Relaxed structures: amorphous Ge40Si22Se38

A learned potential made each cell by melting and quenching, and DFT then relaxed it at 0 K.

A cell of the glass, with its volume free (40 Ge, 38 Se and 22 Si atoms), relaxed in r2SCAN+rVV10:
100
Lattice="13.6261 0 0 0 13.6261 0 0 0 13.6261" pbc="T T T"
Ge 3.155 0.449 0.056
Si 3.958 8.77 0.17
Se 6.037 9.695 0.468
Se 6.81 0.078 0.585
Se 5.505 5.681 0.777
Ge 3.975 2.632 0.886
Se 10.052 1.388 1.135
Se 12.99 7.825 1.147
Si 12.165 9.957 1.26
Se 13.421 2.894 1.398
Se 3.41 12.368 1.741
Ge 11.744 13.443 1.871
Se 0.39 10.995 2.135
Si 1.975 2.998 2.209
Si 5.41 13.25 2.347
Ge 3.22 8.408 2.453
Ge 4.109 6.101 2.721
Se 9.36 7.188 2.747
Si 0.812 8.768 2.709
Se 8.313 10.653 2.79
Ge 10.853 11.288 2.896
Si 12.932 1.495 3.145
Se 10.941 4.232 3.219
Se 2.06 4.972 3.333
Se 7.273 4.263 3.598
Se 4.984 1.477 3.66
Se 1.531 1.126 3.787
Ge 6.125 11.481 3.816
Si 9.207 5.341 4.135
Si 8.407 8.72 4.096
Ge 4.69 9.497 4.167
Se 8.572 0.988 4.339
Si 5.796 5.791 4.457
Se 13.349 8.043 4.581
Si 11.764 2.759 4.806
Si 6.385 7.991 5.1
Se 1.434 11.291 5.302
Ge 11.293 11.191 5.358
Ge 6.457 1.065 5.496
Se 10.076 9.031 5.708
Si 13.344 9.941 5.844
Se 13.412 3.943 5.872
Ge 1.241 2.05 6.14
Ge 3.256 9.979 6.103
Ge 6.174 12.335 6.112
Ge 9.998 1.696 6.163
Se 9.511 5.743 6.344
Se 4.868 4.979 6.372
Se 13.342 0.28 6.689
Se 2.818 7.778 6.807
Ge 6.225 3.057 7.001
Ge 10.296 12.902 6.983
Ge 3.529 2.098 7.254
Ge 8.669 3.651 7.292
Ge 8.148 11.85 7.383
Ge 6.638 8.138 7.512
Ge 4.372 11.534 7.62
Ge 8.683 9.495 7.653
Se 13.004 8.77 7.768
Se 2.438 3.748 8.702
Ge 3.63 0.018 8.765
Ge 5.041 9.499 8.833
Ge 13.076 0.673 9.054
Se 1.188 11.104 9.136
Se 12.105 2.919 9.223
Ge 11.391 12.446 9.2
Se 10.882 6.7 9.392
Ge 2.95 8.207 9.355
Si 12.553 10.358 9.428
Si 7.972 4.357 9.536
Ge 6.981 6.591 9.487
Ge 10.213 9.085 9.537
Ge 6.069 2.851 9.556
Ge 7.448 12.256 9.661
Ge 1.529 13.262 10.025
Ge 5.751 0.407 10.135
Si 4.098 4.088 10.251
Ge 4.644 6.441 10.356
Ge 6.518 10.196 10.607
Si 9.54 12.568 10.737
Ge 8.201 8.407 10.785
Se 9.24 1.117 11.212
Si 10.348 6.109 11.519
Se 12.917 9.407 11.536
Ge 12.142 3.116 11.617
Se 8.992 4.251 11.574
Se 0.958 2.453 11.663
Se 2.955 10.158 12.261
Si 1.167 0.231 12.353
Si 5.144 10.93 12.371
Ge 3.017 3.67 12.456
Se 12.235 5.312 12.55
Ge 5.154 13.326 12.464
Se 9.547 11.252 12.624
Si 10.973 1.26 12.688
Se 2.054 5.85 12.796
Si 4.199 6.698 12.772
Se 9.25 7.611 12.831
Si 11.801 10.913 12.779
Ge 12.607 13.154 13.116

A cell of the glass, with its volume free (40 Ge, 38 Se and 22 Si atoms), relaxed in r2SCAN+rVV10:
100
Lattice="13.6599 0 0 0 13.6599 0 0 0 13.6599" pbc="T T T"
Si 11.639 4.852 0.106
Se 4.186 11.874 0.053
Ge 7.962 4.009 0.274
Ge 1.336 9.358 0.445
Ge 7.818 13.445 0.468
Si 0.174 4.365 0.733
Si 12.979 0.616 0.956
Ge 3.398 8.052 1.09
Se 5.63 8.909 1.191
Ge 4.27 4.377 1.349
Se 9.188 9.228 1.367
Si 11.308 8.341 1.495
Se 6.445 5.562 1.57
Ge 4.388 1.934 1.713
Ge 1.04 12.947 1.781
Se 8.177 1.908 1.874
Se 10.163 4.65 1.855
Si 5.138 10.918 2.058
Ge 13.343 9.347 2.353
Se 11.915 1.732 2.628
Ge 7.211 12.075 2.602
Ge 2.552 0.827 2.948
Ge 11.065 6.559 3.027
Se 10.732 12.345 3.008
Si 0.724 4.285 3.062
Ge 2.94 5.145 3.24
Si 9.207 10.615 3.176
Ge 13.091 11.647 3.163
Ge 6.235 2.026 3.298
Ge 2.872 7.543 3.514
Se 3.513 10.825 3.655
Ge 7.271 6.028 3.991
Si 13.009 5.836 4.195
Ge 0.562 7.942 4.188
Ge 1.068 2.225 4.302
Ge 6.325 13.509 4.416
Ge 3.81 13.086 4.57
Ge 9.454 7.073 4.771
Ge 6.392 3.873 4.929
Se 6.309 8.086 4.893
Ge 12.529 1.284 5.072
Se 9.581 9.487 5.112
Ge 4.005 4.2 5.189
Si 4.192 7.69 5.502
Se 13.375 12.487 5.463
Se 9.756 3.199 5.624
Se 2.705 2.48 6.121
Si 7.481 0.402 6.441
Se 12.656 5.307 6.418
Se 0.121 8.857 6.388
Ge 2.081 12.546 6.358
Si 7.681 2.774 6.603
Se 9.539 13.173 6.687
Se 3.776 5.917 6.837
Si 10.469 4.867 7.006
Se 8.794 6.418 7.281
Se 3.995 9.285 7.286
Ge 1.758 10.305 7.357
Se 6.026 13.285 8.044
Se 1.683 0.272 8.248
Se 7.909 9.998 8.474
Se 7.196 3.111 8.797
Ge 9.668 0.211 9.144
Se 1.354 6.746 9.099
Se 10.703 4.229 9.167
Si 7.75 12.247 9.212
Se 11.716 7.946 9.291
Ge 8.469 5.126 9.369
Ge 3.699 7.772 9.364
Se 11.698 12.389 9.48
Se 0.12 3.203 9.554
Ge 5.99 6.6 9.582
Se 3.462 4.029 9.718
Ge 1.233 10.401 9.885
Ge 3.378 13.01 9.857
Si 0.05 8.33 10.288
Si 1.479 4.773 10.549
Si 7.768 9.845 10.72
Se 3.319 9.577 10.859
Si 4.872 5.111 11.205
Si 12.647 13.501 11.186
Si 12.709 2.241 11.337
Ge 10.34 7.75 11.263
Se 6.658 11.749 11.25
Ge 1.279 12.561 11.277
Ge 4.238 1.256 11.551
Se 6.676 7.956 11.585
Ge 8.487 6.13 11.75
Se 9.751 9.997 11.758
Se 5.957 3.176 11.952
Se 10.797 3.252 12.279
Si 0.322 7.771 12.554
Se 2.622 2.567 12.845
Si 1.334 5.659 12.758
Ge 11.767 7.195 13.136
Ge 3.638 5.948 13.241
Se 11.63 12.979 13.233
Ge 0.326 2.286 13.289
Si 1.797 11.703 13.557
Ge 5.365 0.437 13.651

A cell of the glass, with its volume free (40 Ge, 38 Se and 22 Si atoms), relaxed in r2SCAN+rVV10:
100
Lattice="13.6453 0 0 0 13.6453 0 0 0 13.6453" pbc="T T T"
Se 2.728 2.933 0.163
Se 0.062 13.611 0.203
Ge 6.017 7.151 0.32
Si 7.245 9.213 0.521
Se 4.505 13.302 0.52
Se 10.838 2.105 0.558
Se 9.511 8.942 0.648
Se 7.796 3.78 0.887
Se 10.293 12.104 0.939
Se 11.261 5.672 1.209
Si 4.248 11.101 1.185
Si 2.449 6.349 1.782
Si 2.219 3.995 2.117
Se 13.108 9.021 2.25
Se 7.583 0.931 2.439
Ge 4.81 6.597 2.409
Ge 6.158 10.305 2.402
Se 2.4 11.159 2.612
Si 9.282 13.081 2.754
Ge 1.963 0.164 2.899
Se 0.185 3.199 2.912
Si 10.12 5.659 3.186
Si 1.205 7.774 3.209
Se 8.263 6.985 3.333
Ge 6.081 4.615 3.49
Ge 3.955 3.359 3.68
Ge 7.908 11.379 3.733
Ge 5.057 8.635 3.827
Se 4.279 0.894 3.898
Se 9.848 3.483 3.99
Ge 9.178 9.242 4.02
Ge 11.564 8.732 4.067
Se 10.855 13.609 4.322
Ge 7.556 2.376 4.431
Ge 2.746 9.315 4.364
Ge 0.276 6.367 4.912
Ge 11.514 6.452 4.906
Si 0.566 4.036 5.04
Se 1.027 0.003 5.215
Ge 8.93 0.69 5.699
Si 2.783 3.8 5.701
Ge 5.77 5.684 5.773
Se 12.775 9.854 5.839
Si 3.107 0.533 5.892
Ge 6.149 8.091 6.042
Ge 7.9 12.165 6.162
Se 3.374 5.893 6.336
Ge 8.556 8.679 6.35
Ge 12.472 3.411 6.513
Ge 10.074 4.131 6.503
Ge 0.595 7.833 6.84
Ge 2.22 9.788 6.901
Ge 12.142 0.971 7.001
Se 3.825 12.336 6.96
Ge 10.091 6.908 7.109
Se 3.352 2.275 7.312
Ge 9.715 10.866 7.291
Se 6.695 4.452 7.624
Se 9.815 1.681 7.718
Ge 12.034 8.396 7.75
Ge 4.522 8.825 7.821
Ge 6.077 12.495 7.782
Se 12.847 4.854 8.448
Se 12.975 11.783 8.59
Se 6.566 0.95 8.873
Ge 8.312 9.693 8.913
Se 0.062 1.343 9.043
Ge 5.916 10.423 9.087
Ge 6.972 6.066 9.353
Ge 9.093 7.38 9.492
Si 12.582 9.782 9.642
Se 4.665 7.025 9.733
Si 0.176 3.52 9.979
Se 2.381 4.002 10.217
Se 0.996 8.899 10.367
Si 12.972 13.19 10.364
Se 2.636 0.016 10.877
Se 9.303 3.516 10.984
Si 6.197 1.068 11.133
Ge 11.177 7.251 11.147
Si 7.272 4.585 11.198
Se 10.891 13.462 11.188
Se 11.088 9.803 11.32
Si 5.335 10.961 11.354
Se 5.457 3.207 11.485
Si 4.633 13.133 11.877
Si 0.912 12.583 11.961
Se 13.062 3.82 12.09
Ge 4.203 7.477 12.335
Se 7.409 10.511 12.265
Si 1.657 4.37 12.361
Ge 1.32 10.225 12.468
Se 7.86 0.484 12.622
Ge 13.575 8.108 12.705
Ge 3.74 9.863 12.75
Si 8.923 2.468 13.011
Ge 1.977 6.627 13.089
Si 7.684 5.648 13.221
Ge 9.816 6.798 13.25
Si 11.441 0.068 13.41

A cell of the glass, with its volume free (40 Ge, 38 Se and 22 Si atoms), relaxed in r2SCAN+rVV10:
100
Lattice="13.6402 0 0 0 13.6402 0 0 0 13.6402" pbc="T T T"
Se 5.763 12.969 0.238
Si 12.312 0.247 0.615
Ge 1.858 2.971 0.703
Ge 13.254 3.947 1.05
Se 11.623 7.279 0.974
Se 2.521 9.096 1.067
Ge 11.353 2.384 1.182
Si 7.215 11.459 1.155
Ge 2.405 6.656 1.567
Se 2.85 13.038 1.567
Si 6.966 2.999 1.872
Se 5.155 4.394 2.047
Ge 13.531 6.252 2.001
Se 9.208 12.199 1.978
Se 8.51 8.099 2.062
Se 12.741 12.333 2.268
Se 5.74 10.373 2.526
Se 8.666 4.258 2.706
Si 10.571 7.784 2.892
Si 1.096 13.155 3.031
Ge 4.038 0.833 3.14
Si 2.55 2.761 3.057
Ge 10.083 2.359 3.249
Ge 6.484 1.289 3.422
Ge 8.703 0.259 3.562
Se 0.607 1.62 3.771
Ge 7.221 9 3.852
Se 11.716 9.493 3.867
Se 2.438 6.816 4.233
Ge 5.214 4.842 4.448
Se 10.663 6.058 4.379
Ge 13.621 6.578 4.565
Se 1.687 11.884 4.848
Ge 2.781 4.392 5.047
Ge 6.264 7.104 5.192
Ge 3.614 13.231 5.183
Ge 6.539 2.922 5.31
Se 8.322 10.659 5.298
Se 13.364 4.286 5.485
Ge 8.593 6.227 5.685
Ge 10.486 2.519 5.756
Ge 10.372 9.596 5.845
Ge 9.593 0.131 5.9
Se 5.382 11.799 5.962
Se 12.014 13.167 6.329
Ge 8.543 3.877 6.416
Se 3.22 1.386 6.713
Si 13.449 7.727 6.757
Si 5.453 1.725 7.048
Se 0.408 9.897 6.999
Ge 9.606 7.766 7.273
Ge 11.891 10.905 7.301
Si 6.18 13.214 7.584
Ge 11.775 1.634 7.741
Si 0.233 4.785 7.656
Se 1.551 6.616 7.753
Ge 6.028 7.505 7.75
Ge 8.564 13.106 8.053
Si 11.669 7.192 8.205
Se 4.076 8.939 8.155
Ge 7.911 9.018 8.562
Se 1.608 3.347 8.689
Ge 8.289 3.467 8.832
Se 11.906 4.992 8.847
Si 6.019 2.715 9.062
Se 1.129 13.42 9.138
Ge 9.72 1.451 9.175
Se 4.682 4.582 9.236
Si 0.076 1.781 9.271
Se 5.097 12.599 9.512
Si 11.435 10.588 9.629
Ge 9.06 11.174 9.563
Ge 4.079 7.825 10.243
Se 11.879 8.375 10.165
Si 5.588 0.935 10.602
Ge 8.142 5.156 10.7
Se 8.179 7.681 10.667
Se 1.747 8.049 10.939
Ge 10.761 1.509 11.407
Si 13.031 2.318 11.461
Ge 4.043 4.024 11.522
Si 12.592 11.571 11.462
Ge 0.994 12.822 11.481
Se 3.712 1.627 11.69
Ge 6.039 8.32 11.842
Ge 8.772 12.269 11.853
Se 2.837 11.419 11.986
Se 13.334 4.564 12.149
Si 7.088 0.416 12.338
Ge 6.352 4.5 12.27
Se 9.989 5.128 12.26
Si 11.03 12.999 12.459
Si 1.675 9.555 12.664
Ge 2.166 5.073 12.895
Si 9.778 2.967 13.035
Se 13.067 9.969 13.026
Ge 0.649 1.059 13.11
Se 8.153 10.264 13.076
Si 7.515 2.555 13.304
Se 6.027 6.572 13.499

A cell of the glass, with its volume free (40 Ge, 38 Se and 22 Si atoms), relaxed in r2SCAN+rVV10:
100
Lattice="13.8064 0 0 0 13.8064 0 0 0 13.8064" pbc="T T T"
Ge 2.992 6.914 0.012
Si 11.397 5.933 0.062
Ge 12.919 7.701 0.614
Si 2.703 10.544 0.554
Ge 10.554 2.125 0.9
Ge 0.4 3.287 0.913
Se 10.451 11.213 0.877
Ge 12.8 1.137 1.128
Se 4.894 5.834 1.166
Se 5.651 9.376 1.243
Se 3.274 12.663 1.166
Ge 11.753 4.169 1.558
Se 4.041 2.046 1.727
Si 1.153 6.958 1.857
Ge 11.747 9.457 2.047
Se 7.46 3.49 2.126
Si 3.841 4.233 2.383
Si 3.68 9.653 2.432
Ge 13.675 10.977 2.35
Si 1.566 4.702 2.481
Se 7.742 13.469 2.635
Ge 8.958 1.739 2.655
Si 9.353 11.89 2.77
Si 13.016 13.193 2.868
Se 2.547 7.969 3.479
Ge 11.308 5.276 3.681
Se 8.237 10.201 3.743
Ge 10.197 8.862 3.904
Ge 13.444 6.621 3.976
Se 7.218 6.541 4.086
Se 3.765 11.235 4.113
Si 6.826 4.285 4.177
Si 1.456 11.314 4.245
Se 11.151 12.496 4.218
Si 9.468 6.631 4.431
Se 0.861 13.59 4.401
Se 4.584 4.175 4.56
Se 0.982 4.721 4.687
Ge 9.652 2.262 4.928
Se 11.689 3.395 5.156
Ge 13.375 8.189 5.944
Ge 10.371 0.197 6.031
Se 7.757 3.222 5.982
Ge 11.069 8.94 6.207
Si 0.872 10.215 6.277
Se 4.479 8.57 6.607
Se 9.929 6.837 6.662
Se 8.56 12.734 6.845
Ge 12.353 13.777 7.519
Se 13.794 1.86 7.554
Se 13.759 6.686 7.819
Ge 2.646 9.505 7.753
Ge 13.32 11.5 7.869
Ge 6.493 8.579 8.035
Se 4.431 12.737 7.975
Se 3.124 4.045 8.231
Ge 11.213 10.252 8.28
Si 9.704 12.081 8.738
Se 6.688 4.97 8.77
Se 10.365 4.059 8.886
Si 1.598 7.706 8.98
Si 3.157 11.29 9.289
Se 7.028 1.282 9.374
Se 10.983 0.032 9.513
Ge 1.119 1.035 9.509
Si 4.922 0.455 9.641
Ge 5.519 6.879 9.649
Ge 3.152 5.99 9.665
Se 9.057 7.852 9.702
Ge 0.996 12.327 9.726
Ge 3.294 2.242 9.808
Ge 8.689 5.43 9.917
Ge 11.57 8.322 9.867
Ge 6.666 10.164 9.986
Se 8.369 11.851 10.512
Ge 11.182 3.225 10.954
Se 1.264 8.775 11.092
Ge 13.462 2.138 11.192
Ge 4.641 10.814 11.154
Ge 7.352 1.586 11.731
Se 12.275 5.406 11.737
Ge 7.942 8.866 11.746
Se 11.404 10.011 11.702
Si 4.719 13.156 11.751
Ge 2.549 5.302 11.949
Si 3.667 3.205 12.011
Se 6.296 6.943 12.004
Ge 0.827 12.605 12.185
Ge 8.132 5.158 12.356
Se 5.939 3.393 12.484
Si 0.414 4.129 12.456
Si 13.274 9.105 12.537
Se 12.714 0.232 12.596
Ge 9.362 2.846 12.656
Se 6.574 13.547 13.026
Si 2.809 13.716 13.003
Ge 4.126 9.153 13.084
Se 9.345 6.87 13.664
Si 2.567 2.104 13.756
Ge 0.475 10.821 13.779

A cell of the glass, with its volume free (40 Ge, 38 Se and 22 Si atoms), relaxed in r2SCAN+rVV10:
100
Lattice="13.8106 0 0 0 13.8106 0 0 0 13.8106" pbc="T T T"
Ge 13.088 4.134 0.132
Se 5.571 7.451 0.071
Ge 8.485 5.527 0.171
Se 2.674 5.637 0.364
Se 11.368 7.981 0.362
Se 9.769 1.198 0.715
Se 1.438 12.483 0.745
Se 11.807 11.82 1.086
Ge 11.972 0.447 1.34
Se 3.403 2.318 1.681
Si 4.272 6.623 1.742
Ge 0.579 5.348 1.816
Ge 13.502 7.882 1.836
Si 6.884 3.54 2.015
Se 8.877 4.647 2.54
Se 6.872 1.314 2.656
Se 7.408 8.268 2.801
Se 5.607 11.401 2.931
Se 3.292 8.372 3.026
Ge 1.796 3.441 3.12
Ge 5.504 5.147 3.119
Ge 9.794 9.327 3.061
Si 12.268 0.771 3.735
Se 2.141 13.065 4.059
Ge 0.773 1.44 4.329
Si 6.763 9.904 4.273
Ge 3.66 4.327 4.441
Ge 7.464 6.121 4.439
Se 10.474 7.392 4.418
Se 10.995 2.516 4.487
Si 4.448 12.661 4.508
Ge 13.692 7.732 4.63
Se 11.471 12.645 4.63
Ge 5.73 0.86 4.704
Se 8.821 10.876 4.951
Si 2.244 7.937 5.091
Se 13.508 5.269 5.162
Ge 0.511 11.343 5.415
Ge 4.721 2.711 5.905
Si 3.245 6.052 5.973
Ge 5.427 6.959 6.124
Se 7.385 13.765 6.188
Si 5.738 9.328 6.261
Ge 4.4 11.302 6.442
Si 10.936 8.068 6.516
Ge 2.359 9.978 6.458
Se 6.819 3.814 6.572
Ge 0.729 1.587 6.798
Ge 10.705 1.869 6.795
Se 13.031 8.917 6.762
Ge 11.518 13.337 6.953
Ge 9.395 9.86 7.129
Ge 8.181 1.951 7.216
Si 12.879 5.158 7.321
Ge 0.149 13.033 7.301
Ge 2.997 2.309 7.644
Si 12.664 2.87 7.813
Se 10.805 6.116 7.752
Ge 2.688 4.829 7.982
Si 7.252 9.403 8.035
Si 5.518 6.778 8.435
Ge 10.18 11.851 8.362
Si 4.48 12.324 8.594
Se 2.582 9.088 8.728
Se 0.662 5.962 8.768
Si 4.082 0.781 9.237
Se 7.444 7.494 9.357
Ge 7.789 1.299 9.533
Ge 6.415 11.173 9.467
Ge 0.806 12.714 9.649
Se 4.377 5.327 9.683
Ge 8.29 12.723 9.724
Ge 2.764 11.2 9.835
Se 13.317 2.6 10.068
Se 5.673 1.905 10.405
Se 10.598 9.032 10.479
Se 9.11 2.898 10.63
Si 10.92 11.31 10.612
Ge 2.27 0.544 10.765
Se 11.325 5.655 11.155
Ge 12.885 12.494 11.321
Se 5.912 9.793 11.392
Se 0.234 8.064 11.47
Ge 0.078 4.898 11.588
Si 12.463 1.087 11.693
Se 2.429 2.908 11.663
Si 3.989 10.87 11.919
Se 9.285 12.338 11.863
Si 11.836 7.75 11.955
Ge 3.585 7.363 12.386
Ge 10.478 2.204 12.458
Se 4.827 12.719 12.975
Si 2.726 13.556 12.991
Ge 10.757 4.479 13.355
Si 13.513 11.533 13.424
Se 6.99 3.501 13.583
Ge 0.485 9.248 13.576
Se 2.958 9.57 13.562
Si 2.175 1.821 13.694
Ge 13.583 1.749 13.757
